Relaxed surfaces of TiSnCs2W2As2O16 (Pm)

Miller indices refer to the conventional cell with roughly a = 9.2 Å, b = 5.5 Å, c = 8.4 Å, beta = 95.0°. A slab's termination, or an adsorbate's site, needn't be the most stable one. Unless it was free, the lattice is the bulk crystal's, which may come from another functional.

A (101) slab (4 As, 4 Cs, 32 O, 2 Sn, 2 Ti and 4 W atoms), relaxed in r2SCAN with the first 18 atoms held:
48
Lattice="5.6251 0 0 0 13.0558 0 0 0 28.1705" pbc="T T F"
O 1.444 5.453 11.846
O 4.181 5.453 11.846
As 2.813 4.509 12.31
Ti 0 6.501 12.465
Cs 2.813 0.095 12.703
W 2.813 8.54 13.012
O 1.321 7.674 13.498
O 4.304 7.674 13.498
O 2.813 10.091 13.787
O 2.813 4.532 14.005
O 0 5.434 14.166
O 0 12.743 14.519
O 1.345 2.072 14.735
O 4.28 2.072 14.735
As 0 1.151 15.25
Sn 2.813 3.207 15.522
Cs 0 9.889 15.69
W 0 5.33 15.928
O 0 0.065 8.331
O 1.376 8.12 8.61
O 4.249 8.12 8.61
O 0 5.74 8.89
As 0 7.317 9.257
Sn 2.813 9.295 9.314
O 1.493 10.812 9.32
O 4.133 10.812 9.32
W 0 11.844 9.492
Cs 0 3.032 9.867
O 0 7.65 10.964
O 0 12.618 11.054
O 2.813 8.833 11.241
O 2.813 3.064 11.54
O 1.461 4.45 16.483
O 4.164 4.45 16.483
O 0 6.886 16.708
O 2.813 9.785 16.948
O 0 1.094 16.96
O 2.813 2.078 17.218
O 1.396 11.844 18.073
O 4.229 11.844 18.073
As 2.813 10.793 18.264
Ti 0 13.016 18.414
Cs 2.813 7.164 18.624
W 2.813 1.909 19.008
O 1.312 1.031 19.48
O 4.313 1.031 19.48
O 2.813 3.474 19.721
O 2.813 10.054 19.72
